Relaxed surfaces of Sn2Li4CdHgS8 (P1)

Miller indices refer to the conventional cell with roughly a = 6.9 Å, b = 8.1 Å, c = 7.7 Å, alpha = 58.4°, beta = 89.2°, gamma = 90.0°. A slab's termination, or an adsorbate's site, needn't be the most stable one. Unless it was free, the lattice is the bulk crystal's, which may come from another functional.

A (010) slab (2 Cd, 2 Hg, 8 Li, 16 S and 4 Sn atoms), relaxed in r2SCAN+rVV10 with the first 16 atoms held:
32
Lattice="6.9338 0 0 0.0587 7.7101 0 0 0 26.4087" pbc="T T F"
S 2.367 5.157 10.693
Cd 4.915 4.682 10.848
S 1.029 1.3 10.89
Sn 5.591 0.806 10.974
Li 2.174 3.072 11.957
Li 1.32 6.885 12.071
S 4.546 2.55 12.238
S 5.827 6.501 12.306
S 1.141 3.366 14.102
S 2.458 7.357 14.187
Li 5.637 2.981 14.378
Li 4.841 6.788 14.475
Sn 1.313 1.363 15.458
S 5.893 0.859 15.574
Hg 1.934 5.235 15.558
S 4.594 4.715 15.747
S 1.426 6.648 7.074
S 2.359 2.949 7.225
Li 5.993 6.552 7.655
Li 4.633 2.575 7.849
Sn 1.455 4.717 8.526
Hg 1.767 0.846 8.571
S 5.972 4.353 8.611
S 4.636 0.426 8.844
S 2.274 1.713 17.604
Cd 4.907 1.325 17.819
S 0.989 5.513 17.838
Sn 5.491 5.145 17.918
Li 2.33 7.259 18.624
Li 0.974 3.315 18.783
S 4.609 6.928 19.212
S 5.568 3.192 19.318

A (001) slab (3 Cd, 3 Hg, 12 Li, 24 S and 6 Sn atoms), relaxed in r2SCAN+rVV10 with the first 19 atoms held:
48
Lattice="6.9338 0 0 0.0528 8.1591 0 0 0 32.1655" pbc="T T F"
Hg 1.987 1.931 11.831
Li 2.226 6.131 11.912
Li 4.893 2.023 13.722
Cd 4.968 6.215 13.865
S 2.42 6.094 14.35
S 2.51 1.965 14.357
S 6.004 0.146 14.647
S 5.88 4.013 14.631
Li 1.373 4.009 15.081
Sn 1.477 8.136 15.135
Sn 5.703 4.071 17.046
Li 5.748 0.032 17.08
S 1.14 3.88 17.51
S 1.252 0.061 17.553
S 4.758 6.11 17.822
S 4.657 2.074 17.852
Li 2.285 2.034 18.444
Hg 2.098 5.994 18.363
Li 5.005 6.086 20.254
S 2.216 6.064 7.529
S 2.136 2.079 7.619
Li 4.524 6.13 7.698
S 5.834 4.233 8.133
S 5.722 8.13 8.164
Cd 4.486 2.18 8.296
Li 1.271 8.096 8.372
Sn 1.303 4.139 8.48
Li 5.82 4.126 10.601
Sn 5.759 8.071 10.565
S 1.205 7.964 10.902
S 1.294 4.145 10.958
S 4.703 1.989 11.241
S 4.641 6.115 11.351
Cd 5.026 2.081 20.4
S 2.453 1.967 20.872
S 2.598 6.007 20.885
S 6.044 4.193 21.22
S 5.96 8.063 21.241
Sn 1.47 4.022 21.618
Li 1.434 8.026 21.628
Li 5.902 4.143 23.722
Sn 5.877 8.053 23.689
S 1.457 3.994 24.025
S 1.347 7.915 24.115
Hg 2.676 1.759 24.184
Li 2.683 5.997 24.399
S 5.056 1.987 24.584
S 4.976 6.142 24.676
